Relaxed surfaces of KVO3 (Pbcm)

Miller indices refer to the conventional cell with roughly a = 5.1 Å, b = 10.6 Å, c = 5.7 Å. A slab's termination, or an adsorbate's site, needn't be the most stable one. Unless it was free, the lattice is the bulk crystal's, which may come from another functional.

A (120) slab (12 K, 36 O and 12 V atoms), relaxed in r2SCAN+rVV10:
60
Lattice="5.6152 0 0 0 14.7143 0 0 0 27.07" pbc="T T F"
O 1.404 7.524 7.787
O 1.404 12.652 7.894
K 1.404 10.049 8.609
O 1.404 4.983 8.726
V 1.404 6.585 9.101
V 1.404 13.544 9.243
O 0.003 14.672 9.335
O 2.804 14.672 9.335
O 4.211 9.383 9.374
K 1.404 2.417 9.477
O 2.822 6.99 10.161
O 5.601 6.99 10.161
V 4.211 0.415 10.317
V 4.211 8.102 10.412
O 4.211 2.054 10.516
K 4.211 4.679 10.491
O 1.404 12.504 10.525
K 4.211 11.54 10.852
O 1.404 9.647 11.391
O 1.404 4.195 11.598
O 4.211 14.303 11.751
O 4.211 8.647 11.96
O 1.404 1.585 12.179
K 1.404 6.84 12.522
V 1.404 3.096 12.817
V 1.404 10.282 12.891
K 1.404 13.765 12.956
O 4.211 5.635 13.055
O 0.007 11.394 13.171
O 2.801 11.394 13.171
O 2.814 3.32 13.899
O 5.608 3.32 13.899
O 1.404 9.079 14.015
K 4.211 0.949 14.114
V 4.211 4.432 14.179
V 4.211 11.618 14.253
K 4.211 7.874 14.548
O 4.211 13.129 14.891
O 1.404 6.067 15.11
O 1.404 0.411 15.319
O 4.211 10.519 15.472
O 4.211 5.067 15.679
K 1.404 3.175 16.218
O 4.211 2.211 16.545
K 1.404 10.035 16.579
O 1.404 12.66 16.554
V 1.404 6.613 16.658
V 1.404 14.299 16.753
O 0.015 7.724 16.909
O 2.793 7.724 16.909
K 4.211 12.297 17.593
O 2.811 0.042 17.735
O 5.612 0.042 17.735
O 1.404 5.331 17.696
V 4.211 1.17 17.827
V 4.211 8.129 17.969
O 4.211 9.731 18.344
K 4.211 4.666 18.461
O 4.211 2.062 19.176
O 4.211 7.19 19.283

A (010) slab (4 K, 12 O and 4 V atoms), relaxed in r2SCAN+rVV10:
20
Lattice="5.1157 0 0 0 5.6152 0 0 0 25.7606" pbc="T T F"
O 2.127 1.404 7.793
K 0.261 4.211 8.68
V 2.725 1.404 9.295
O 4.37 1.404 9.26
O 2.1 2.836 10.21
O 2.1 5.587 10.21
V 2.684 4.211 11.2
O 4.333 4.211 11.279
K 0.339 1.404 11.792
O 2.034 4.211 12.703
O 3.082 1.404 13.058
K 4.777 4.211 13.969
O 0.783 1.404 14.482
V 2.431 1.404 14.56
O 3.016 0.029 15.551
O 3.016 2.779 15.551
O 0.745 4.211 16.501
V 2.391 4.211 16.465
K 4.855 1.404 17.08
O 2.989 4.211 17.968

A (130) slab (16 K, 48 O and 16 V atoms), relaxed in r2SCAN+rVV10 with the first 42 atoms held:
80
Lattice="5.6152 0 0 0 18.6377 0 0 0 30.3496" pbc="T T F"
V 4.211 8.479 12.257
V 1.404 14.371 12.287
O 1.404 4.474 12.561
O 1.404 1.788 12.719
O 0 15.398 12.745
O 2.808 15.398 12.745
K 1.404 17.751 12.997
O 1.404 12.958 13.136
K 4.211 11.788 13.36
V 1.404 3.177 13.579
O 1.404 9.849 13.585
O 4.211 8.788 13.862
V 4.211 15.46 13.868
K 1.404 6.85 14.087
O 4.211 5.68 14.311
K 4.211 0.887 14.45
O 0 3.24 14.701
O 2.808 3.24 14.701
O 4.211 16.849 14.728
O 4.211 14.164 14.886
V 4.211 4.267 15.16
V 1.404 10.159 15.19
O 1.404 0.261 15.464
O 0 11.185 15.648
O 2.808 11.185 15.648
O 1.404 16.213 15.621
K 1.404 13.538 15.9
O 1.404 8.746 16.039
K 4.211 7.576 16.262
O 1.404 5.637 16.488
V 1.404 17.603 16.482
O 4.211 4.576 16.764
V 4.211 11.248 16.77
K 1.404 2.637 16.99
O 4.211 1.467 17.213
K 4.211 15.312 17.353
O 4.211 12.637 17.631
O 0 17.665 17.604
O 2.808 17.665 17.604
O 4.211 9.951 17.789
V 4.211 0.054 18.062
V 1.404 5.946 18.092
O 1.404 17.767 7.874
V 1.404 18.341 9.366
O 2.812 0.806 9.67
O 5.611 0.806 9.67
O 1.404 8.573 9.655
O 1.404 5.868 9.913
K 1.404 3.156 10.17
K 4.211 16.145 10.364
O 1.404 17.075 10.436
V 4.211 1.031 10.726
V 1.404 7.322 10.68
O 1.404 13.961 10.715
K 1.404 10.874 10.974
O 4.211 2.585 11.3
O 4.211 9.933 11.466
K 4.211 5.151 11.601
O 2.818 7.443 11.812
O 5.605 7.443 11.812
O 4.211 18.528 11.931
O 1.404 14.535 18.419
O 0.01 6.982 18.538
O 2.798 6.982 18.538
K 1.404 9.274 18.748
O 1.404 4.492 18.883
O 1.404 11.841 19.05
K 4.211 3.551 19.376
O 4.211 0.464 19.634
V 1.404 13.394 19.623
V 4.211 7.104 19.67
O 4.211 15.988 19.914
K 1.404 16.918 19.985
K 4.211 11.27 20.18
O 4.211 8.558 20.436
O 4.211 5.852 20.694
O 0.004 13.619 20.68
O 2.804 13.619 20.68
V 4.211 14.722 20.984
O 4.211 15.296 22.476
